Relaxed surfaces of HgSiGa2Sb4 (I-42m)

Miller indices refer to the conventional cell with roughly a = 6.2 Å, c = 12.1 Å. A slab's termination, or an adsorbate's site, needn't be the most stable one. Unless it was free, the lattice is the bulk crystal's, which may come from another functional.

A (110) slab (6 Ga, 3 Hg, 12 Sb and 3 Si atoms), relaxed in r2SCAN with the first 8 atoms held:
24
Lattice="7.5248 0 0 -2.3759 7.1398 0 0 0 25.3982" pbc="T T F"
Sb 3.827 2.667 11.541
Ga 3.762 0 11.656
Ga -1.188 3.57 11.656
Sb -1.123 6.237 11.771
Si 0 0 13.857
Sb -0.032 2.595 13.857
Hg 2.574 3.57 13.857
Sb 2.676 6.351 13.857
Sb -1.211 6.3 6.675
Sb 3.644 2.799 7.237
Ga 3.316 0.154 7.78
Ga 6.05 3.945 7.78
Hg -2.164 6.987 9.249
Sb 0.104 2.7 9.492
Si 2.547 3.589 9.454
Sb 2.619 6.188 9.492
Sb -1.129 6.241 15.937
Ga -1.142 3.578 16.085
Ga 1.394 7.094 16.085
Sb 3.871 2.635 16.188
Si 2.223 3.823 17.67
Hg 7.076 0.324 17.807
Sb -0.027 2.991 18.451
Sb 2.302 6.221 18.451

A (100) slab (8 Ga, 4 Hg, 16 Sb and 4 Si atoms), relaxed in r2SCAN:
32
Lattice="6.2245 0 0 0 12.2066 0 0 0 26.5666" pbc="T T F"
Hg 3.112 6.103 6.833
Sb 1.079 1.009 7.239
Sb 5.146 11.197 7.239
Si 3.112 0 8.645
Ga 0.257 2.6 9.196
Ga 5.968 9.607 9.196
Sb 1.574 4.721 10.097
Sb 4.65 7.485 10.097
Sb 4.327 1.64 10.235
Sb 1.897 10.566 10.235
Hg 0 0 11.589
Si 0 6.103 11.682
Ga 2.938 3.236 11.824
Ga 3.287 8.97 11.824
Sb 4.714 4.604 13.221
Sb 1.51 7.603 13.221
Sb 1.602 1.5 13.345
Sb 4.622 10.707 13.345
Ga 6.05 2.867 14.743
Ga 0.175 9.34 14.743
Si 3.112 0 14.885
Hg 3.112 6.103 14.978
Sb 1.215 4.463 16.332
Sb 5.009 7.744 16.332
Sb 4.687 1.382 16.47
Sb 1.538 10.825 16.47
Ga 3.369 3.503 17.37
Ga 2.855 8.703 17.37
Si 0 6.103 17.922
Sb 4.191 5.094 19.327
Sb 2.034 7.113 19.327
Hg 0 0 19.734

A (101) slab (12 Ga, 6 Hg, 24 Sb and 6 Si atoms), relaxed in r2SCAN:
48
Lattice="6.2245 0 0 0 13.702 0 0 0 30.9154" pbc="T T F"
Sb 4.238 11.403 7.756
Sb 1.67 5.193 7.899
Hg 6.178 13.212 8.036
Sb 4.489 7.278 9.018
Ga 2.89 3.28 9.062
Ga 5.758 9.619 9.137
Sb 1.843 0.803 9.445
Si 0.073 5.559 9.854
Si 3.204 12.329 9.961
Sb 4.999 3.405 10.531
Sb 1.706 10.261 10.504
Ga 3.143 8.083 11.195
Ga 0.086 1.256 11.434
Sb 1.419 6.215 11.961
Sb 4.667 12.961 12
Hg 3.149 4.118 12.525
Hg 0.055 10.78 12.7
Sb 4.578 8.705 13.391
Sb 1.582 1.976 13.504
Ga 0.005 6.755 14.139
Ga 3.157 13.613 14.099
Sb 4.75 4.634 14.787
Sb 1.692 11.507 14.83
Si 3.142 9.441 15.429
Si 0.03 2.629 15.487
Sb 4.804 0.564 16.086
Sb 1.638 7.436 16.129
Ga 3.117 5.316 16.776
Ga 0.045 12.159 16.816
Sb 4.694 10.094 17.412
Sb 1.466 3.365 17.524
Hg 3.167 1.291 18.215
Hg 0.037 7.953 18.39
Sb 1.554 12.812 18.916
Sb 4.531 5.855 18.954
Ga 3.198 10.815 19.481
Ga 0.03 3.988 19.72
Sb 4.818 1.809 20.411
Sb 1.887 8.665 20.384
Si 0.092 13.443 20.954
Si 3.185 6.511 21.062
Sb 4.956 11.267 21.47
Ga 2.646 2.452 21.779
Sb 1.376 4.792 21.898
Ga 6.002 8.79 21.854
Hg 3.066 12.561 22.879
Sb 4.782 6.877 23.016
Sb 1.126 0.668 23.16

A (102) slab (10 Ga, 5 Hg, 20 Sb and 5 Si atoms), relaxed in r2SCAN:
40
Lattice="6.2245 0 0 0 17.435 0 0 0 23.1357" pbc="T T F"
Sb 1.293 4.443 6.831
Sb 1.718 8.7 6.806
Sb 1.346 17.053 7.043
Sb 1.545 12.78 7.189
Hg 2.602 2.087 7.466
Ga 2.732 6.433 7.713
Si 2.809 10.682 7.883
Ga 2.805 15.022 7.888
Sb 4.857 1.977 9.206
Ga 0.202 4.165 9.237
Hg 0.294 8.509 9.308
Si 0.111 17.276 9.292
Sb 4.77 6.293 9.408
Sb 4.895 15.108 9.428
Sb 4.728 10.698 9.536
Ga 0.077 12.847 9.452
Ga 3.27 2.017 11.34
Sb 1.774 4.217 11.446
Sb 1.561 17.374 11.462
Si 3.317 6.324 11.568
Hg 3.07 15.041 11.568
Sb 1.774 8.43 11.69
Sb 1.561 12.709 11.674
Ga 3.27 10.631 11.796
Sb 4.728 1.95 13.6
Sb 4.77 6.355 13.728
Sb 4.895 14.974 13.708
Ga 0.077 17.235 13.684
Hg 0.294 4.139 13.828
Si 0.111 12.807 13.844
Ga 0.202 8.483 13.899
Sb 4.857 10.671 13.929
Ga 2.805 15.061 15.248
Si 2.809 1.966 15.253
Ga 2.732 6.215 15.423
Hg 2.602 10.561 15.67
Sb 1.545 17.303 15.947
Sb 1.346 13.03 16.092
Sb 1.718 3.948 16.329
Sb 1.293 8.205 16.305

A (103) slab (12 Ga, 6 Hg, 24 Sb and 6 Si atoms), relaxed in r2SCAN:
48
Lattice="6.2245 0 0 0 22.3092 0 0 0 24.4973" pbc="T T F"
Sb 4.752 5.328 7.374
Sb 4.339 9.617 7.979
Si 5.474 2.993 8.137
Sb 2.241 15.903 8.051
Sb 1.367 20.425 8.327
Ga 5.886 7.477 8.407
Ga 2.911 18.32 8.857
Hg 5.688 11.773 9.03
Sb 1.62 2.87 9.093
Hg 2.839 0.286 9.167
Sb 4.406 14.376 9.337
Ga 3.211 4.967 9.533
Sb 1.755 7.213 9.931
Ga 0.241 15.98 9.898
Si 3.116 9.4 10.252
Sb 5.053 18.23 10.327
Si 0.194 20.395 10.645
Sb 1.662 11.534 10.821
Sb 4.926 0.192 11.013
Ga 0.213 2.403 11.352
Ga 3.237 13.605 11.586
Sb 4.733 4.452 11.713
Hg 0.06 6.744 12.11
Sb 1.504 15.524 12.177
Sb 4.617 8.989 12.32
Hg 3.172 17.769 12.387
Sb 1.621 20.06 12.785
Ga 0.124 10.907 12.911
Ga 3.325 22.109 13.145
Sb 1.814 2.012 13.485
Sb 4.775 12.978 13.676
Si 3.307 4.118 13.852
Sb 1.94 6.282 14.17
Si 0.003 15.112 14.245
Ga 3.353 8.532 14.6
Sb 4.867 17.3 14.566
Ga 0.099 19.546 14.965
Sb 1.294 10.137 15.16
Hg 5.952 1.918 15.33
Sb 4.732 21.643 15.404
Hg 2.576 12.739 15.467
Ga 6.023 6.192 15.641
Ga 2.774 17.035 16.09
Sb 4.479 4.088 16.17
Sb 5.353 8.61 16.446
Si 2.362 21.52 16.36
Sb 1.226 14.895 16.519
Sb 1.64 19.184 17.123

A (211) slab (8 Ga, 4 Hg, 16 Sb and 4 Si atoms), relaxed in r2SCAN with the first 13 atoms held:
32
Lattice="7.5248 0 0 -0.1985 11.5789 0 0 0 24.7572" pbc="T T F"
Sb 1.054 11.534 10.303
Hg 2.376 6.604 10.532
Sb 7.294 7.506 10.903
Ga 1.188 2.465 11.211
Sb 6.203 3.345 11.448
Si 7.326 9.906 11.889
Sb 4.854 10.635 12.189
Ga 6.138 5.767 12.568
Sb 3.628 6.559 13.017
Hg 4.95 1.629 13.246
Sb 2.344 2.531 13.617
Ga 3.564 9.069 13.925
Sb 1.054 9.948 14.162
Ga 1.333 5.501 7.266
Sb 6 4.963 7.578
Sb 4.357 1.114 7.939
Hg 6.836 0.33 8.473
Sb 3.299 8.422 8.488
Ga 5.446 7.117 8.957
Si 4.831 3.357 9.216
Sb 2.345 4.004 9.436
Ga 3.603 10.719 9.753
Si 2.359 4.871 14.657
Sb 7.398 5.785 14.975
Ga 1.452 0.782 15.297
Hg 6.698 8.526 15.644
Sb 6.462 1.502 15.709
Ga 5.794 3.969 16.004
Sb 4.216 9.198 16.584
Si 4.617 0.154 16.653
Sb 3.401 4.329 17.034
Sb 2.691 1.526 17.573
